Relaxed structures from a DFT study of F on O's site in amorphous In-Ga oxide (In:Ga = 1:5)

They can include metastable forms and reference structures, such as a clean host or a free molecule. Learned potentials proposed many of the starting structures, and made any amorphous part.

A periodic cell (FGa60In12O107, charge +1), relaxed in r2SCAN:
180
Lattice="12.9709 0 0 0 12.9709 0 0 0 12.9709" pbc="T T T"
O 8.422 0.266 0.04
O 5.844 1.746 0.054
O 7.541 8.24 0.138
O 5.886 10.96 0.105
O 9.219 10.676 0.181
Ga 6.559 12.838 0.184
O 12.85 6.224 0.333
Ga 11.871 7.771 0.32
O 12.804 9.363 0.31
Ga 3.985 1.248 0.364
Ga 0.241 3.063 0.354
O 6.264 5.259 0.372
O 2.445 7.545 0.398
O 0.088 11.852 0.522
Ga 9.078 1.96 0.56
Ga 4.694 6.238 0.57
O 10.231 5.461 0.669
Ga 1.186 0.321 0.807
O 1.676 4.202 0.801
O 2.93 12.822 0.756
O 7.989 3.358 1.032
In 5.927 3.408 1.478
O 11.953 3.679 1.558
Ga 5.026 10.994 1.733
O 0.43 1.627 1.863
O 3.882 2.334 1.903
Ga 11.896 5.521 1.904
Ga 0.021 10.497 1.899
O 5.543 12.781 1.853
Ga 9.573 10.723 1.965
O 5.017 7.438 2.071
O 11.322 7.506 2.111
O 9.888 1.82 2.227
Ga 2.8 3.811 2.231
In 8.931 4.83 2.165
O 4.32 4.959 2.151
In 7.027 8.292 2.244
In 2.768 8.243 2.339
O 3.493 10.217 2.441
Ga 11.747 2.14 2.612
O 11.287 10.756 2.625
O 8.317 6.732 2.779
O 0.901 9.092 2.84
O 8.951 9.234 2.824
O 6.286 10.18 2.845
O 1 11.774 2.997
O 8.712 12.057 2.975
O 0.385 6.065 3.06
O 6.257 2.445 3.287
O 11.449 0.453 3.503
In 4.892 0.94 3.518
O 10.638 5.311 3.485
Ga 9.86 7.659 3.514
Ga 4.779 6.306 3.63
Ga 12.763 7.784 3.591
Ga 9.616 0.574 3.692
O 3.029 6.869 3.846
Ga 2.547 11.133 3.751
Ga 7.287 11.269 3.926
O 2.144 3.946 3.989
O 7.85 4.513 4.001
Ga 0.095 12.946 4.105
O 12.108 2.884 4.311
O 3.581 12.497 4.356
Ga 1.578 5.768 4.548
O 6.267 7.44 4.51
O 11.306 8.48 4.484
O 1.312 1.199 4.629
Ga 7.277 2.955 4.686
In 10.846 10.494 4.686
O 6.366 12.683 4.707
O 8.719 1.719 4.844
Ga 7.609 6.143 4.84
Ga 11.323 4.417 4.909
O 5.051 5.132 5.044
O 3.941 2.059 5.105
Ga 0.844 2.93 5.129
O 0.736 7.324 5.216
O 9.116 7.185 5.278
O 7.888 10.266 5.35
O 2.163 10.366 5.44
O 12.395 11.789 5.439
Ga 3.826 3.819 5.52
O 9.741 12.347 5.584
Ga 2.86 0.658 5.724
O 0.053 4.792 5.683
O 2.596 5.215 6.184
In 6.743 8.762 6.269
Ga 8.068 0.96 6.41
O 6.701 2.294 6.356
O 5.252 10.345 6.385
Ga 5.745 12.143 6.366
O 10.392 4.278 6.545
O 7.783 5.5 6.619
Ga 1.386 8.186 6.63
O 10.345 9.946 6.628
Ga 3.535 9.97 6.617
Ga 0.735 11.174 6.675
O 3.214 8.191 6.777
O 1.704 12.724 6.835
O 1.603 2.61 6.858
Ga 9.563 6.112 6.856
Ga 8.754 10.991 6.936
Ga 11.103 12.689 6.859
O 11.698 1.485 7.026
In 4.246 6.312 6.982
O 11.331 6.813 6.978
O 0.099 9.45 7.004
O 4.285 0.008 7.056
Ga 12.797 5.75 7.275
Ga 11.396 8.622 7.297
O 7.37 12.435 7.251
O 4.416 3.84 7.386
Ga 10.502 2.754 7.63
O 5.893 7.385 7.577
O 9.046 1.56 7.859
Ga 5.885 2.889 7.938
O 7.782 9.744 7.956
O 12.517 12.018 8.01
In 0.609 1.063 8.06
O 0.911 7.079 8.059
F 2.371 10.387 8.101
In 2.329 4.089 8.188
O 9.891 11.982 8.252
O 0.112 4.558 8.632
In 7.188 6.091 8.594
O 9.183 6.708 8.637
O 7.161 3.955 8.801
Ga 3.964 0.226 8.873
O 3.354 5.861 8.871
O 11.164 8.81 9.146
O 5.237 1.589 9.155
O 2.322 0.855 9.348
Ga 8.894 0.29 9.375
O 10.345 3.154 9.448
In 11.511 10.886 9.392
Ga 2.063 6.955 9.528
Ga 7.7 10.072 9.724
O 3.977 11.554 9.759
O 12.903 1.767 9.891
Ga 8.513 3.245 9.863
Ga 10.164 7.49 10.093
O 2.275 3.61 10.213
Ga 2.465 10.483 10.177
O 7.777 1.615 10.315
O 2.622 8.535 10.262
Ga 12.689 5.074 10.371
O 8.318 11.693 10.392
O 0.67 10.793 10.462
O 10.307 0.468 10.639
O 11.005 5.838 10.636
O 6.639 6.492 10.597
O 8.586 8.684 10.63
O 6.096 9.686 10.588
Ga 1.705 1.876 10.766
Ga 11.32 2.082 10.784
Ga 5.965 1.702 10.923
O 1.119 6.172 10.929
O 5.598 3.639 11.049
O 8.553 4.486 11.241
Ga 3.76 3.86 11.3
Ga 5.039 11.101 11.345
O 11.057 11.02 11.38
O 5.732 12.858 11.42
Ga 6.503 8.104 11.533
Ga 6.818 4.959 11.623
O 12.318 3.802 11.674
O 3.457 2.062 11.776
Ga 9.518 12.1 11.823
O 3.358 10.333 11.918
Ga 10.361 4.604 12.039
O 10.579 8.04 12.036
Ga 3.298 8.502 12.004
Ga 12.755 10.754 12.061
O 10.236 2.643 12.267
O 3.498 5.365 12.32
O 0.813 1.551 12.358
O 4.9 7.738 12.36
Ga 9.078 8.974 12.429
Ga 1.645 5.888 12.764

A periodic cell (FGa60In12O107, charge +1), relaxed in HSE06:
180
Lattice="12.9709 0 0 0 12.9709 0 0 0 12.9709" pbc="T T T"
O 8.41 0.276 0.034
O 5.834 1.755 0.052
O 7.538 8.258 0.127
O 5.878 10.986 0.106
O 9.241 10.683 0.182
Ga 6.548 12.854 0.183
O 12.852 6.23 0.344
Ga 11.853 7.761 0.327
O 12.761 9.364 0.321
Ga 3.976 1.263 0.365
Ga 0.243 3.064 0.354
O 6.256 5.224 0.351
O 2.456 7.546 0.402
O 0.106 11.837 0.526
Ga 9.086 1.961 0.563
Ga 4.704 6.22 0.575
O 10.231 5.443 0.671
O 2.922 12.838 0.743
Ga 1.179 0.322 0.788
O 1.673 4.205 0.811
O 8.002 3.343 1.089
In 5.936 3.396 1.48
O 11.959 3.666 1.556
Ga 5.033 11.002 1.738
O 0.422 1.608 1.856
O 3.882 2.341 1.904
Ga 11.895 5.505 1.906
Ga 0.011 10.495 1.906
O 5.53 12.791 1.854
Ga 9.576 10.723 1.971
O 5.042 7.424 2.069
O 11.311 7.485 2.114
O 9.918 1.767 2.205
Ga 2.81 3.819 2.231
In 8.933 4.843 2.173
O 4.334 4.956 2.151
In 7.034 8.29 2.229
In 2.769 8.252 2.333
O 3.506 10.214 2.456
Ga 11.758 2.133 2.619
O 11.283 10.772 2.64
O 8.313 6.734 2.773
O 0.899 9.078 2.817
O 8.947 9.225 2.796
O 6.299 10.176 2.826
O 0.992 11.756 3.018
O 8.711 12.045 2.985
O 0.371 6.058 3.07
O 6.232 2.455 3.298
O 11.456 0.468 3.55
In 4.886 0.942 3.522
O 10.641 5.264 3.468
Ga 9.862 7.674 3.5
Ga 4.784 6.312 3.631
Ga 12.765 7.778 3.583
Ga 9.622 0.558 3.684
O 3.029 6.868 3.816
Ga 2.55 11.136 3.754
Ga 7.285 11.257 3.929
O 2.149 3.951 3.988
O 7.846 4.514 4.007
Ga 0.105 12.947 4.114
O 12.131 2.891 4.31
O 3.57 12.511 4.348
Ga 1.581 5.772 4.543
O 6.28 7.439 4.529
O 11.315 8.5 4.455
O 1.315 1.198 4.645
Ga 7.282 2.95 4.676
In 10.888 10.5 4.704
O 6.34 12.659 4.694
O 8.7 1.687 4.829
Ga 7.628 6.149 4.84
Ga 11.336 4.414 4.907
O 3.934 2.063 5.114
Ga 0.858 2.935 5.129
O 5.032 5.15 5.051
O 9.166 7.142 5.245
O 0.748 7.333 5.203
O 7.865 10.25 5.354
O 2.168 10.381 5.445
Ga 3.826 3.825 5.524
O 12.41 11.795 5.453
O 9.759 12.314 5.59
Ga 2.863 0.653 5.726
O 0.053 4.805 5.685
O 2.594 5.216 6.181
In 6.708 8.772 6.282
Ga 8.061 0.97 6.414
O 6.712 2.311 6.358
O 5.239 10.345 6.395
Ga 5.744 12.137 6.362
O 10.405 4.276 6.543
O 7.805 5.529 6.624
Ga 1.385 8.185 6.624
O 10.343 9.925 6.622
Ga 3.526 9.966 6.621
Ga 0.741 11.182 6.687
O 3.211 8.189 6.756
O 1.706 12.732 6.849
O 1.583 2.626 6.87
Ga 9.583 6.119 6.852
Ga 8.758 10.982 6.921
Ga 11.101 12.684 6.87
O 11.696 1.476 7.043
In 4.234 6.314 6.985
O 11.341 6.825 6.994
O 0.106 9.453 6.999
O 4.286 12.967 7.058
O 7.374 12.434 7.224
Ga 12.802 5.755 7.276
Ga 11.408 8.63 7.318
O 4.411 3.845 7.386
Ga 10.505 2.752 7.626
O 5.89 7.368 7.571
O 9.056 1.551 7.849
Ga 5.88 2.9 7.937
O 7.769 9.757 7.952
O 12.516 12.013 8.019
In 0.608 1.068 8.062
O 0.911 7.09 8.055
F 2.384 10.377 8.107
In 2.326 4.094 8.186
O 9.894 11.973 8.254
O 0.12 4.583 8.642
In 7.205 6.103 8.585
O 9.192 6.72 8.636
O 7.159 3.968 8.795
Ga 3.953 0.226 8.87
O 3.333 5.867 8.858
O 5.229 1.589 9.142
O 11.171 8.825 9.159
O 2.317 0.864 9.348
Ga 8.901 0.29 9.37
O 10.335 3.151 9.44
In 11.513 10.894 9.399
Ga 2.048 6.955 9.53
Ga 7.7 10.078 9.72
O 3.96 11.564 9.777
O 12.896 1.767 9.888
Ga 8.506 3.246 9.855
Ga 10.164 7.498 10.097
O 2.286 3.606 10.199
Ga 2.466 10.473 10.201
O 7.767 1.617 10.285
O 2.62 8.525 10.272
Ga 12.681 5.079 10.38
O 8.319 11.698 10.386
O 0.675 10.778 10.484
O 10.294 0.481 10.644
O 10.997 5.841 10.644
O 6.658 6.497 10.586
O 8.593 8.7 10.626
O 6.103 9.694 10.595
Ga 1.698 1.884 10.761
Ga 11.314 2.089 10.777
Ga 5.962 1.701 10.904
O 1.117 6.167 10.936
O 5.585 3.634 11.03
O 8.538 4.468 11.244
Ga 3.753 3.861 11.301
Ga 5.04 11.108 11.347
O 11.063 11.051 11.374
O 5.725 12.87 11.42
Ga 6.503 8.103 11.528
Ga 6.803 4.954 11.599
O 12.312 3.801 11.671
O 3.439 2.077 11.787
Ga 9.508 12.11 11.821
O 3.376 10.311 11.92
Ga 10.349 4.601 12.037
O 10.565 8.037 12.043
Ga 3.313 8.484 12.002
Ga 12.743 10.746 12.07
O 10.228 2.649 12.26
O 3.493 5.356 12.332
O 0.806 1.559 12.352
O 4.907 7.71 12.351
Ga 9.075 8.989 12.423
Ga 1.643 5.891 12.772

A periodic cell (FGa60In12O107, charge -1), relaxed in r2SCAN:
180
Lattice="12.9709 0 0 0 12.9709 0 0 0 12.9709" pbc="T T T"
O 8.407 0.277 0.048
O 5.822 1.742 0.065
O 7.527 8.227 0.141
O 5.844 10.958 0.123
O 9.206 10.694 0.202
Ga 6.54 12.827 0.203
Ga 0.222 3.092 0.343
O 12.847 6.246 0.337
Ga 11.873 7.799 0.348
Ga 3.962 1.256 0.361
O 6.257 5.259 0.371
O 2.429 7.55 0.39
O 12.781 9.402 0.361
Ga 4.681 6.24 0.548
Ga 9.092 1.952 0.587
O 0.022 11.899 0.591
O 10.225 5.459 0.676
O 2.898 12.826 0.697
Ga 1.165 0.345 0.805
O 1.665 4.221 0.779
O 7.98 3.339 1.049
In 5.91 3.4 1.484
O 11.951 3.701 1.575
Ga 5.011 10.97 1.773
O 0.459 1.681 1.856
O 3.856 2.319 1.908
Ga 11.898 5.546 1.919
O 5.524 12.765 1.87
O 4.987 7.431 2.041
Ga 0.027 10.515 1.965
Ga 9.58 10.726 1.99
O 4.313 4.939 2.135
O 11.319 7.495 2.122
Ga 2.777 3.8 2.217
In 8.961 4.787 2.179
In 7.01 8.253 2.244
O 9.904 1.829 2.259
In 2.763 8.235 2.333
O 3.484 10.196 2.494
Ga 11.771 2.146 2.629
O 8.942 9.18 2.716
O 11.28 10.732 2.692
O 8.333 6.687 2.799
O 0.886 9.056 2.846
O 6.314 10.17 2.851
O 1.038 11.742 3.045
O 8.719 12.08 2.961
O 0.372 6.072 3.089
O 6.23 2.423 3.29
O 11.5 0.445 3.483
In 4.883 0.891 3.545
O 10.632 5.329 3.52
Ga 9.851 7.671 3.489
Ga 4.77 6.284 3.612
Ga 9.667 0.544 3.748
Ga 12.772 7.778 3.661
O 3.019 6.838 3.824
Ga 2.534 10.996 3.912
Ga 7.307 11.279 3.929
O 2.125 3.935 3.969
O 7.89 4.459 4.015
Ga 0.128 12.914 4.146
O 12.1 2.889 4.331
O 6.273 7.372 4.411
O 3.564 12.436 4.377
O 11.272 8.45 4.496
O 1.326 1.198 4.637
Ga 1.581 5.766 4.559
Ga 7.265 2.916 4.684
O 6.345 12.635 4.74
Ga 7.613 6.098 4.8
In 10.888 10.485 4.768
O 8.691 1.68 4.852
Ga 11.325 4.428 4.941
O 5.048 5.094 5.024
O 3.932 2.035 5.095
Ga 0.847 2.925 5.131
O 0.772 7.337 5.285
O 8.996 7.304 5.325
O 8.109 10.286 5.263
Ga 3.814 3.788 5.517
O 1.964 10.217 5.463
O 12.415 11.823 5.509
O 9.794 12.387 5.579
Ga 2.898 0.609 5.732
O 0.05 4.82 5.672
In 7.004 8.695 6.106
O 2.587 5.171 6.164
Ga 8.014 0.928 6.418
O 6.687 2.298 6.362
Ga 1.611 8.509 6.432
O 5.42 10.153 6.35
Ga 5.697 11.96 6.375
O 10.326 4.283 6.528
O 7.756 5.534 6.615
O 10.377 9.96 6.699
O 3.385 8.161 6.762
Ga 0.839 11.158 6.754
O 1.573 2.643 6.868
Ga 9.551 6.138 6.88
In 4.253 6.268 6.947
Ga 11.154 12.696 6.87
O 1.736 12.761 6.861
O 4.359 0.036 7.048
O 11.686 1.516 7.037
O 11.315 6.83 6.981
O 0.059 9.465 6.972
Ga 8.789 11.011 6.959
Ga 12.941 5.96 7.168
O 7.365 12.382 7.236
Ga 11.45 8.628 7.346
O 4.405 3.832 7.382
Ga 10.464 2.764 7.616
O 5.889 7.511 7.556
Ga 4.524 9.265 7.814
O 9.003 1.573 7.858
Ga 5.873 2.889 7.945
O 1.029 7.256 7.951
O 7.864 9.719 7.955
In 0.612 1.089 8.055
O 12.552 12.066 8.056
In 2.291 4.122 8.189
F 2.075 10.426 8.254
O 9.92 12.016 8.261
O 0.144 4.73 8.572
In 7.148 6.133 8.587
O 9.156 6.72 8.652
Ga 3.95 0.228 8.841
O 7.143 3.982 8.799
O 3.367 5.861 8.875
O 5.226 1.601 9.17
O 11.188 8.809 9.196
O 2.324 0.903 9.341
Ga 8.909 0.305 9.372
O 10.328 3.168 9.442
In 11.571 10.89 9.413
Ga 2.052 6.997 9.458
Ga 7.717 10.083 9.712
O 3.94 11.602 9.789
O 12.894 1.834 9.873
Ga 8.496 3.264 9.853
Ga 10.148 7.514 10.109
Ga 2.407 10.492 10.135
O 2.252 3.634 10.216
O 7.776 1.631 10.321
Ga 12.676 5.125 10.325
O 2.574 8.542 10.284
O 8.316 11.714 10.385
O 0.624 10.838 10.548
O 10.984 5.865 10.638
O 6.635 6.505 10.604
O 6.12 9.72 10.611
O 10.303 0.496 10.655
O 8.59 8.698 10.651
Ga 1.69 1.899 10.764
Ga 11.314 2.105 10.783
Ga 5.966 1.697 10.926
O 1.111 6.206 10.898
O 5.594 3.641 11.058
Ga 3.752 3.876 11.279
O 8.55 4.483 11.253
Ga 5.002 11.114 11.349
O 11.024 11.039 11.394
O 5.744 12.857 11.432
Ga 6.491 8.122 11.538
Ga 6.815 4.966 11.624
O 12.303 3.852 11.653
O 3.427 2.092 11.788
Ga 9.499 12.114 11.828
O 3.33 10.344 11.907
Ga 10.369 4.618 12.039
Ga 3.274 8.519 11.998
O 10.57 8.055 12.075
Ga 12.704 10.798 12.126
O 0.763 1.564 12.341
O 10.255 2.651 12.297
O 3.491 5.374 12.305
O 4.881 7.745 12.339
Ga 9.066 8.987 12.461
Ga 1.632 5.908 12.726

A periodic cell (FGa60In12O107, charge -1), relaxed in HSE06:
180
Lattice="12.9709 0 0 0 12.9709 0 0 0 12.9709" pbc="T T T"
O 8.4 0.282 0.044
O 5.82 1.754 0.068
O 7.53 8.252 0.128
O 5.828 10.992 0.135
O 9.226 10.693 0.21
Ga 6.533 12.844 0.211
Ga 0.234 3.078 0.339
O 6.259 5.226 0.349
O 12.854 6.245 0.346
Ga 3.961 1.275 0.359
O 2.46 7.536 0.414
Ga 11.852 7.776 0.352
O 12.732 9.394 0.376
Ga 9.106 1.95 0.59
Ga 4.699 6.222 0.561
O 0.058 11.874 0.595
O 10.234 5.436 0.664
O 2.909 12.841 0.693
Ga 1.174 0.337 0.786
O 1.668 4.214 0.786
O 8.002 3.324 1.098
In 5.93 3.392 1.489
O 11.959 3.67 1.554
O 0.454 1.651 1.843
Ga 5.015 10.989 1.786
O 3.863 2.331 1.905
Ga 11.904 5.512 1.914
O 5.523 12.781 1.884
Ga 0.029 10.51 1.972
Ga 9.589 10.718 2.003
O 4.338 4.939 2.134
O 5.04 7.415 2.053
O 11.312 7.46 2.123
O 9.936 1.757 2.235
Ga 2.797 3.813 2.216
In 8.955 4.817 2.172
In 7.04 8.267 2.235
In 2.783 8.249 2.339
O 3.504 10.2 2.523
Ga 11.782 2.13 2.629
O 8.957 9.183 2.741
O 11.287 10.758 2.697
O 8.333 6.705 2.754
O 0.902 9.043 2.815
O 6.323 10.169 2.833
O 8.713 12.055 2.978
O 0.375 6.058 3.085
O 1.036 11.727 3.071
O 6.219 2.436 3.301
O 11.509 0.458 3.534
O 10.653 5.24 3.467
Ga 9.874 7.664 3.484
In 4.88 0.909 3.552
Ga 4.795 6.292 3.621
Ga 12.794 7.766 3.635
Ga 9.673 0.516 3.745
O 3.039 6.839 3.796
Ga 2.547 11.014 3.931
Ga 7.295 11.268 3.94
O 2.136 3.951 3.958
O 7.862 4.483 3.999
Ga 0.144 12.921 4.158
O 12.143 2.89 4.319
O 3.563 12.463 4.386
Ga 1.596 5.77 4.548
O 6.315 7.396 4.46
O 11.32 8.478 4.454
O 1.342 1.204 4.64
Ga 7.286 2.924 4.67
O 6.334 12.642 4.727
O 8.686 1.654 4.842
Ga 7.655 6.116 4.831
In 10.971 10.48 4.778
Ga 11.353 4.417 4.922
O 5.053 5.122 5.032
O 3.926 2.06 5.098
Ga 0.88 2.937 5.117
O 9.184 7.119 5.226
O 0.799 7.344 5.253
O 7.96 10.231 5.305
Ga 3.851 3.811 5.537
O 1.953 10.237 5.468
O 12.425 11.837 5.525
O 9.794 12.319 5.56
Ga 2.896 0.63 5.743
O 0.064 4.838 5.664
O 2.601 5.173 6.162
In 6.712 8.778 6.16
O 5.239 10.239 6.345
Ga 7.995 0.929 6.411
O 6.701 2.321 6.358
Ga 1.603 8.517 6.408
Ga 5.671 12.001 6.365
O 10.371 4.262 6.517
O 7.827 5.527 6.621
O 3.373 8.195 6.74
O 10.332 9.901 6.652
Ga 0.836 11.169 6.766
O 1.554 2.659 6.87
Ga 9.612 6.121 6.856
O 0.048 9.472 6.948
Ga 8.76 10.959 6.928
Ga 11.128 12.673 6.873
O 1.722 12.776 6.862
O 11.669 1.487 7.038
In 4.2 6.319 6.978
O 11.354 6.836 7.012
O 4.345 0.079 7.063
Ga 12.963 5.955 7.171
O 7.354 12.38 7.207
O 4.405 3.833 7.395
Ga 11.451 8.634 7.354
O 5.91 7.38 7.53
Ga 10.461 2.746 7.6
O 9.01 1.546 7.839
Ga 5.877 2.898 7.946
O 1.034 7.267 7.942
Ga 4.34 9.413 7.934
In 0.593 1.096 8.043
O 7.78 9.73 7.952
O 12.533 12.06 8.063
In 2.3 4.113 8.191
O 9.903 11.975 8.243
F 2.025 10.464 8.292
O 0.171 4.745 8.582
In 7.208 6.126 8.567
O 9.197 6.727 8.637
O 7.151 3.984 8.797
Ga 3.932 0.259 8.854
O 3.331 5.868 8.876
O 5.229 1.61 9.168
O 11.193 8.835 9.198
O 2.313 0.964 9.308
Ga 8.91 0.286 9.352
O 10.317 3.155 9.421
In 11.577 10.903 9.432
Ga 2.02 6.998 9.468
Ga 7.697 10.086 9.71
O 12.882 1.826 9.867
Ga 8.495 3.253 9.851
O 3.876 11.686 9.873
Ga 10.159 7.52 10.101
O 2.263 3.639 10.214
Ga 2.399 10.49 10.179
O 7.773 1.623 10.293
Ga 12.676 5.117 10.332
O 2.499 8.53 10.336
O 8.315 11.712 10.376
O 10.29 0.491 10.639
O 10.989 5.862 10.638
O 6.671 6.511 10.586
O 8.604 8.717 10.634
O 0.617 10.838 10.58
O 6.131 9.736 10.652
Ga 1.681 1.914 10.752
Ga 11.3 2.099 10.766
Ga 5.974 1.696 10.915
O 1.109 6.188 10.913
O 5.59 3.639 11.045
O 8.544 4.465 11.25
Ga 3.752 3.874 11.286
Ga 4.995 11.129 11.362
O 11.02 11.062 11.397
O 5.755 12.871 11.44
Ga 6.492 8.118 11.535
O 12.298 3.838 11.645
Ga 6.809 4.965 11.597
O 3.421 2.099 11.789
Ga 9.482 12.119 11.824
O 3.35 10.311 11.919
Ga 10.369 4.607 12.029
Ga 3.286 8.492 12.002
O 10.56 8.049 12.071
Ga 12.684 10.782 12.144
O 0.772 1.562 12.332
O 10.243 2.643 12.276
O 3.493 5.361 12.324
O 4.889 7.711 12.331
Ga 9.068 9.002 12.44
Ga 1.637 5.904 12.74
